Relaxed structures: amorphous La54Hf46 oxynitride with 15% N

A learned potential made each cell by melting and quenching, and DFT then relaxed it at 0 K.

A cell of the glass, with its volume free (Hf17La21N9O52), relaxed in r2SCAN+rVV10:
99
Lattice="11.3696 0 0 0 11.3696 0 0 0 11.3696" pbc="T T T"
O 1.83 10.144 0.207
O 10.824 8.669 0.287
N 0.604 4.184 0.416
O 4.405 8.414 0.726
O 11.128 0.769 0.876
O 5.392 4.114 0.863
O 9.811 6.315 1.295
O 6.546 6.75 1.307
La 2.099 7.987 1.318
Hf 6.51 8.828 1.332
O 7.534 2.248 1.395
La 3.128 3.609 1.546
La 7.836 4.668 1.536
La 8.818 0.258 1.636
O 3.254 5.833 1.742
O 5.595 10.698 1.747
La 1.694 0.413 1.898
Hf 0.011 5.019 2.204
N 8.425 9.26 2.151
Hf 10.198 8.129 2.25
La 5.881 1.559 2.89
O 0.566 6.866 2.864
O 0.113 9.715 2.956
O 3.556 1.046 3.117
O 1.187 3.5 3.135
N 9.815 4.147 3.134
La 4.906 6.473 3.224
O 3.147 8.388 3.4
O 6.045 8.495 3.501
O 4.507 3.574 3.636
O 6.982 5.094 3.743
N 9.692 0.889 3.784
O 9.401 7.636 4.045
La 4.491 10.159 4.046
Hf 10.763 2.667 4.184
Hf 7.867 9.057 4.217
O 7.024 11.051 4.212
O 0.931 0.961 4.271
Hf 11.053 10.776 4.608
O 6.69 2.214 5.145
La 2.662 2.354 5.085
Hf 5.848 4.16 5.121
La 8.965 5.495 5.134
La 1.857 7.653 5.159
Hf 8.348 0.837 5.44
O 9.198 10.139 5.384
O 4.697 5.827 5.509
O 9.367 2.652 5.781
O 4.438 0.439 5.865
N 0.351 3.66 5.913
O 7.669 7.887 5.91
O 11.186 6.696 5.959
O 3.782 9.037 6.143
N 0.71 9.602 6.079
O 4.472 3.203 6.416
O 7.119 4.816 6.592
O 10.474 0.437 6.76
La 9.9 8.396 6.872
Hf 5.658 1.68 7.139
O 7.291 0.457 7.168
O 2.157 6.055 7.248
O 1.644 1.385 7.283
Hf 10.893 2.368 7.329
Hf 0.283 5.23 7.286
Hf 4.031 10.558 7.419
O 9.538 5.412 7.614
Hf 0.731 10.926 7.673
La 4.267 5.036 7.834
La 6.346 7.649 7.77
O 5.513 9.821 8.428
O 6.441 2.996 8.459
Hf 8.013 4.331 8.467
N 4.253 1.132 8.591
O 9.273 2.626 8.574
O 2.483 10.234 8.617
O 8.465 8.272 8.7
N 0.566 3.56 8.822
O 4.24 7.191 8.832
La 2.063 7.91 8.786
O 11.165 9.569 8.912
O 0.193 6.385 9.145
O 6.535 5.68 9.171
Hf 2.475 1.958 9.318
La 7.749 10.634 9.254
O 0.58 0.782 9.562
N 3.269 3.895 9.854
Hf 1.457 4.914 10.148
La 9.569 6.917 10.309
La 5.605 2.523 10.543
O 8.722 4.562 10.459
O 6.356 0.445 10.614
La 10.374 2.599 10.642
O 2.337 6.722 10.712
O 9.409 11.251 10.695
O 6.737 9.062 10.783
La 4.471 10.506 10.814
Hf 11.287 10.506 10.761
La 4.852 6.3 11.021
O 3.133 1.425 11.273

A cell of the glass, with its volume free (Hf18La21N9O54), relaxed in r2SCAN+rVV10:
102
Lattice="11.6213 0 0 0 11.6213 0 0 0 11.6213" pbc="T T T"
O 2.645 8.223 0.079
O 10.476 3.266 0.399
N 8.358 5.482 0.488
O 0.102 6.207 0.517
O 11.08 0.444 0.574
O 2.493 5.033 0.586
O 5.279 6.661 0.721
O 10.887 9.208 0.662
O 1.709 2.411 1.01
O 7.642 8.619 0.971
La 8.183 3.105 1.131
O 7.062 0.517 1.219
N 3.033 10.921 1.386
Hf 5.007 11.006 1.5
La 9.596 7.368 1.654
La 9.188 10.969 1.703
O 4.601 3.71 1.767
La 1.359 9.306 1.791
Hf 11.54 1.959 1.875
Hf 3.799 5.481 2.221
Hf 0.822 5.348 2.313
Hf 6.276 7.686 2.288
O 9.534 1.487 2.6
O 2.21 6.89 2.574
La 3.28 2.017 2.736
O 5.421 9.429 2.824
O 11.409 3.71 3.146
O 5.142 0.491 3.22
O 0.999 1.195 3.434
O 8.305 3.947 3.418
O 2.431 4.397 3.369
N 10.999 6.324 3.379
O 10.013 9.223 3.384
N 4.979 6.526 3.498
N 7.84 7.232 3.471
O 7.859 10.865 3.93
O 1.591 9.223 4.057
Hf 9.971 4.755 4.266
Hf 8.322 8.913 4.533
Hf 5.868 10.748 4.53
La 8.089 1.806 4.592
La 6.582 5.192 4.732
La 3.548 7.966 4.702
La 2.002 11.316 5.05
O 3.15 1.873 5.135
La 11.43 8.05 5.089
O 6.202 2.941 5.284
La 1.099 3.057 5.328
O 4.08 10.24 5.333
O 9.95 2.923 5.504
O 6.485 9.018 5.493
O 11.298 4.947 5.937
O 8.674 5.316 5.87
O 9.375 8.508 6.142
O 6.437 0.19 6.181
O 0.689 1.07 6.461
O 1.333 7.117 6.577
La 4.758 1.825 6.778
O 6.06 6.137 6.798
O 1.024 9.817 6.849
O 3.699 7.937 7.054
Hf 9.591 4.047 7.199
O 2.165 4.427 7.287
La 5.123 9.828 7.584
O 8.318 2.573 7.717
Hf 0.566 5.587 7.668
La 8.012 7.172 7.662
O 3.165 11.527 7.794
La 4.187 5.623 7.896
La 8.306 11.589 7.932
O 10.101 6.012 8.016
Hf 1.957 8.476 8.085
Hf 1.046 11.611 8.062
O 5.052 3.458 8.501
N 7.378 9.583 8.466
O 11.052 3.787 8.671
O 10.626 11.537 8.696
O 6.266 0.988 8.946
Hf 6.934 3.078 9.233
O 7.822 4.977 9.227
N 0.944 6.962 9.251
O 3.624 9.029 9.306
O 1.22 9.947 9.447
O 1.456 1.161 9.665
O 6.2 7.377 9.865
O 3.685 6.199 10.117
La 10.689 9.511 10.094
La 10.878 1.833 10.242
O 9.072 7.753 10.17
La 10.083 5.478 10.402
O 8.196 1.889 10.494
Hf 7.448 9.012 10.477
La 2.986 11.217 10.582
Hf 4.525 8.107 10.83
O 8.44 10.779 10.762
Hf 6.719 0.415 10.892
Hf 6.744 5.636 11.011
Hf 1.851 6.555 11.038
La 3.862 3.293 11.147
N 6.185 3.725 11.071
N 5.566 9.948 11.191
O 4.76 0.985 11.522

A cell of the glass, with its volume free (Hf18La20N10O51), relaxed in r2SCAN+rVV10:
99
Lattice="11.4691 0 0 0 11.4691 0 0 0 11.4691" pbc="T T T"
Hf 4.996 10.634 0.211
O 3.132 5.614 0.315
Hf 7.913 0.551 0.398
N 8.534 5.571 0.365
O 4.775 8.724 0.678
Hf 7.569 3.808 0.772
N 3.702 0.263 1.223
O 1.163 10.267 1.215
La 1.421 4.363 1.366
O 6.534 10.966 1.506
O 11.129 6.005 1.655
O 9.298 11.165 1.652
O 7.421 1.978 1.758
La 10.424 1.757 2.112
La 4.654 5.511 2.179
O 9.183 3.827 2.277
Hf 9.284 5.859 2.288
O 7.785 7.371 2.337
La 5.23 1.812 2.428
La 0.775 8.077 2.352
N 1.24 1.528 2.485
N 3.487 3.544 2.544
Hf 2.292 11.261 2.631
O 6.674 4.367 2.681
La 8.029 9.757 3.025
O 2.329 6.447 3.137
O 10.202 8.637 3.236
O 2.059 9.55 3.736
O 0.861 4.045 3.81
Hf 2.392 2.667 3.93
O 9.224 1.841 4.035
O 3.52 0.919 4.052
Hf 7.965 3.405 4.147
O 8.957 5.36 4.29
O 4.869 6.226 4.333
O 6.126 9.027 4.372
O 6.468 2.02 4.503
La 7.126 6.772 4.711
La 3.81 8.501 4.846
Hf 1.644 5.57 4.867
O 0.285 6.966 5.224
O 8.381 10.156 5.3
La 10.651 9.101 5.475
N 3.249 3.634 5.711
O 6.532 4.692 5.839
La 4.909 1.256 6.046
La 8.949 0.945 6.11
Hf 4.579 5.159 6.088
O 3 6.551 6.115
O 11.003 11.406 6.11
O 8.683 3.342 6.182
Hf 6.535 9.62 6.346
O 8.843 7.556 6.366
N 4.558 10.227 6.422
La 10.085 5.296 6.475
O 5.674 7.551 6.496
O 0.818 4.859 6.729
O 6.893 0.051 7.089
N 1.48 9.621 7.197
La 1.491 7.169 7.816
O 3.301 0.922 7.884
La 1.958 3.27 7.992
Hf 3.254 10.24 7.975
Hf 0.126 11.003 7.991
O 5.673 2.433 8.069
La 7.339 4.017 8.086
O 4.98 5.262 8.154
O 9.97 9.78 8.238
O 10.649 6.835 8.284
Hf 8.905 7.998 8.386
N 6.975 9.076 8.449
Hf 5.66 7.343 8.471
O 9.06 1.023 8.623
O 0.386 1.574 8.637
O 3.711 8.307 8.649
O 7.524 6.406 8.729
O 9.753 4.066 8.833
Hf 7.598 11.072 9.005
O 2.397 5.462 9.183
Hf 4.628 1.422 9.398
Hf 10.247 2.322 9.81
O 1.009 10.526 9.785
O 3.8 10.904 9.973
N 3.395 2.834 10.119
Hf 4.121 4.801 10.168
N 6.286 0.463 10.374
O 5.154 6.725 10.367
O 9.276 7.88 10.416
La 10.591 5.839 10.512
O 8.465 10.41 10.687
La 2.985 7.912 10.905
O 8.508 2.454 10.982
La 1.72 0.856 11.072
O 0.059 3.478 11.06
O 10.777 0.847 11.188
O 0.718 7.696 11.198
La 10.71 9.813 11.175
O 5.764 4.205 11.416
La 7.229 7.445 11.432

A cell of the glass, with its volume free (Hf18La21N9O54), relaxed in r2SCAN+rVV10:
102
Lattice="11.6374 0 0 0 11.6374 0 0 0 11.6374" pbc="T T T"
La 7.039 9.19 0.142
O 3.513 3.142 0.244
O 2.418 6.194 0.186
O 0.332 1.12 0.449
La 1.615 10.807 0.446
Hf 10.173 0.099 0.526
La 4.775 1.097 0.507
Hf 8.03 2.47 0.524
La 6.311 5.65 0.51
O 4.947 7.704 0.457
O 0.869 3.963 0.92
O 8.939 10.268 1.208
Hf 2.821 4.584 1.467
O 3.647 10.738 1.502
N 7.682 4.144 1.603
O 6.871 1.37 1.689
O 9.508 1.679 1.746
O 7.548 7.425 1.974
La 3.048 8.247 2.008
O 4.721 4.959 2.168
O 11.109 6.559 2.382
O 6.351 10.036 2.404
O 1.071 9.426 2.472
La 0.036 2.295 2.614
O 10.923 11.336 2.716
La 10.321 8.775 2.763
O 4.334 1.7 2.863
O 2.42 6.259 2.899
La 8.998 5.4 3.186
La 8.298 0.015 3.291
O 2.03 3.807 3.314
La 6.162 3.138 3.361
Hf 6.679 8.387 3.529
O 1.782 0.869 3.554
La 4.406 11.026 3.588
O 10.897 4.182 3.731
Hf 0.701 5.586 3.746
O 4.611 8.228 3.724
O 8.376 9.33 4.122
Hf 0.828 10.804 4.101
Hf 3.067 2.357 4.429
O 6.566 6.466 4.533
La 4.208 5.959 4.594
N 6.933 1.267 4.771
O 4.446 3.732 4.941
O 11.079 9.482 4.918
O 2.46 9.838 4.926
O 7.923 3.969 5.071
N 9.333 6.67 5.216
O 9.746 1.23 5.406
O 5.931 10.028 5.374
O 4.072 0.807 5.575
N 0.951 6.415 5.587
O 1.923 2.648 6.01
Hf 8.146 2.271 6.098
O 0.626 11.587 6.119
Hf 7.645 5.813 6.188
Hf 5.993 0.252 6.32
La 8.719 9.148 6.467
Hf 10.743 6.172 6.554
La 4.173 9.026 6.564
O 4.266 6.757 6.846
La 0.729 9.116 6.818
O 11.377 4.266 6.995
O 7.869 11.297 7.058
Hf 10.696 0.695 7.151
La 2.016 4.478 7.373
La 2.55 0.873 7.469
O 6.547 1.914 7.472
O 6.262 4.961 7.52
N 7.453 7.44 7.476
O 9.131 5.108 7.609
O 9.244 2.096 7.914
N 10.529 7.685 8.033
O 10.543 10.485 7.962
O 4.923 11.203 7.997
O 2.503 10.043 8.056
Hf 5.782 6.762 8.445
O 0.142 1.776 8.467
N 3.134 2.855 8.615
Hf 10.451 3.639 8.645
La 5.304 3.4 8.953
N 4.651 8.385 9.096
La 7.464 0.368 9.273
Hf 8.91 6.427 9.268
O 0.624 4.415 9.516
Hf 10.216 9.241 9.637
Hf 4.003 10.289 9.624
O 8.377 9.812 9.79
O 4.719 5.634 9.939
N 9.594 4.728 10.222
O 7.147 6.783 10.17
O 2.964 0.293 10.443
La 1.65 2.531 10.504
Hf 3.715 7.307 10.623
O 6.517 2.319 10.746
O 9.95 7.541 10.713
O 5.685 10.894 10.719
O 9.068 1.087 10.85
O 2.702 9.045 10.925
O 11.166 10.279 11.036
La 11.467 5.704 11.409

A cell of the glass, with its volume free (Hf17La21N9O52), relaxed in r2SCAN+rVV10:
99
Lattice="11.3279 0 0 0 11.3279 0 0 0 11.3279" pbc="T T T"
Hf 1.761 3.644 0.398
O 7.839 5.616 0.416
O 7.003 8.444 0.353
N 6.872 3.163 0.715
Hf 2.015 0.067 0.98
Hf 7.983 10.292 1.026
O 3.992 0.483 1.084
La 4.945 5.032 1.119
La 4.79 9.521 1.186
N 10.169 3.63 1.356
O 8.516 0.825 1.618
O 4.16 7.193 1.647
O 11.299 11.172 1.617
O 1.633 2 1.689
N 2.145 9.424 1.722
O 9.229 8.804 1.797
Hf 8.185 4.286 1.949
Hf 0.003 9.145 1.914
N 1.995 4.686 2.218
O 0.159 6.922 2.433
La 6.323 1.495 2.646
Hf 11.187 4.796 2.575
O 6.535 10.262 2.626
O 6.6 5.428 2.881
O 4.58 3.29 3.011
La 7.449 7.6 3.105
La 2.494 7.074 3.211
La 10.133 1.295 3.273
Hf 2.683 2.881 3.3
N 9.374 5.634 3.397
O 8.126 2.979 3.546
N 0.052 9.032 4.045
O 2.775 1.041 4.101
O 11.174 3.567 4.24
O 8.719 10.886 4.163
Hf 10.637 7.101 4.422
O 4.089 6.665 4.728
La 5.353 4.806 4.924
Hf 9.057 4.205 4.993
O 6.264 8.237 4.969
La 1.915 10.39 4.973
O 6.016 1.379 5.059
O 8.938 8.036 5.059
O 2.635 3.647 5.173
O 1.07 6.39 5.185
N 11.175 0.283 5.387
Hf 9.948 9.929 5.377
La 6.643 10.533 5.404
O 4.295 10.198 5.742
Hf 0.936 4.312 6.036
O 7.513 4.86 6.012
O 9.052 2.465 6.075
O 10.29 5.425 6.101
Hf 4.673 7.989 6.166
La 3.9 1.497 6.262
O 2.65 8.373 6.509
O 4.968 3.484 6.728
O 10.846 8.498 6.843
Hf 10.376 1.274 6.923
O 8.911 10.93 7.008
O 2.022 0.153 7.327
La 6.982 2.558 7.313
La 8.726 6.83 7.336
Hf 1.116 7.28 7.284
O 4.988 6.452 7.407
N 0.389 2.874 7.457
N 1.609 5.335 7.708
O 5.71 9.051 7.789
O 5.602 0.642 8.031
La 3.5 10.019 8.409
La 3.86 4.62 8.552
O 3.298 2.224 8.695
O 10.839 0.603 8.821
Hf 1.465 1.492 8.81
O 10.68 6.497 8.783
O 1.633 8.414 8.904
O 8.6 8.532 8.991
La 7.428 10.659 8.999
Hf 0.086 4.6 9.075
O 7.65 5.914 9.189
La 10.868 9.623 9.179
O 5.948 3.681 9.289
O 7.891 1.865 9.452
La 5.883 7.471 9.57
O 9.573 3.944 9.657
Hf 7.643 4.137 10.225
O 1.876 0.022 10.296
O 0.661 2.74 10.258
O 4.089 8.949 10.343
O 4.228 6.091 10.358
La 5.168 1.691 10.453
O 1.183 5.285 10.65
O 9.178 10.591 10.714
La 9.748 1.677 10.92
La 9.18 7.285 10.941
La 2.255 7.489 10.988
O 3.618 3.43 11.227
O 6.425 11.062 11.161
O 11.309 8.424 11.262

A cell of the glass, with its volume free (Hf18La20N10O51), relaxed in r2SCAN+rVV10:
99
Lattice="11.4468 0 0 0 11.4468 0 0 0 11.4468" pbc="T T T"
O 4.996 1.047 0.064
O 7.448 6.839 0.284
N 7.679 10.248 0.331
O 7.253 2.97 0.388
La 10.661 4.611 0.385
Hf 9.843 9.729 0.513
O 2.4 8.81 0.726
N 10.924 8.129 1.16
Hf 2.51 10.871 1.316
O 10.014 2.653 1.446
O 4.198 3.496 1.417
Hf 1.225 7.328 1.42
N 2.544 1.428 1.696
O 6.221 8.596 1.993
O 7.305 0.902 2.155
N 8.739 5.122 2.151
Hf 8.138 3.105 2.311
Hf 7.627 6.872 2.325
La 1.961 3.544 2.414
O 0.879 10.656 2.388
O 9.561 10.659 2.377
O 0.343 5.579 2.466
Hf 7.537 10.211 2.477
La 4.925 1.453 2.701
O 3.952 10.639 2.666
La 11.069 1.14 2.841
O 2.937 5.475 3.211
O 8.566 8.405 3.184
O 1.752 7.981 3.292
O 6.545 3.324 3.587
Hf 10.14 4.962 3.689
O 6.267 6.447 3.722
La 4.497 8.668 3.804
La 11.057 9.167 3.768
N 9.324 3.194 4.158
O 6.565 10.431 4.236
O 1.211 2.241 4.263
La 4.743 4.722 4.32
Hf 1.594 6.353 4.472
O 4.155 2.254 4.812
O 9.173 6.137 4.969
O 10.498 0.84 5.09
O 0.269 4.917 5.143
O 0.167 7.497 5.488
La 2.592 0.646 5.561
La 8.095 0.732 5.587
O 3.107 6.878 5.581
La 7.9 8.305 5.648
O 9.498 9.912 5.554
O 3.735 10.029 5.582
O 0.983 10.217 5.568
La 7.663 4.34 5.73
La 0.06 2.811 6.215
O 5.64 8.225 6.23
O 5.43 4.855 6.537
Hf 10.867 10.94 6.637
Hf 10.434 6.154 6.758
Hf 5.204 10.092 6.948
O 7.173 2.523 7.038
La 2.022 8.426 6.979
O 7.16 10.472 6.973
O 9.756 4.211 7.099
O 2.241 3.339 7.291
O 9.43 0.759 7.511
O 0.909 0.655 7.628
La 4.605 2.831 7.564
N 8.923 7.195 7.607
O 4.255 0.405 7.667
O 0.587 6.479 7.901
La 5.313 6.74 8.115
O 10.95 9.798 8.29
O 3.102 6.893 8.644
O 4.345 9.319 8.555
La 8.534 3.067 8.937
La 8.412 10.461 9.007
La 2.017 4.782 9.171
O 7.02 5.152 9.219
O 1.809 9.31 9.329
O 6.87 8.296 9.367
Hf 0.935 11.1 9.428
O 6.352 0.144 9.561
Hf 8.339 6.68 9.569
La 11.31 7.762 9.708
N 4.07 3.563 9.786
Hf 4.418 11.178 9.769
N 9.952 5.462 9.909
O 8.638 1.21 10.208
Hf 3.236 8.066 10.41
O 9.295 8.536 10.358
N 2.538 0.409 10.478
N 4.841 6.963 10.841
O 11.034 10.857 10.873
O 1.63 6.612 10.984
O 4.525 9.688 11.097
Hf 3.187 2.285 11.283
O 1.504 3.546 11.334
La 5.604 4.724 11.293
Hf 6.218 8.476 11.288
Hf 7.087 0.878 11.42
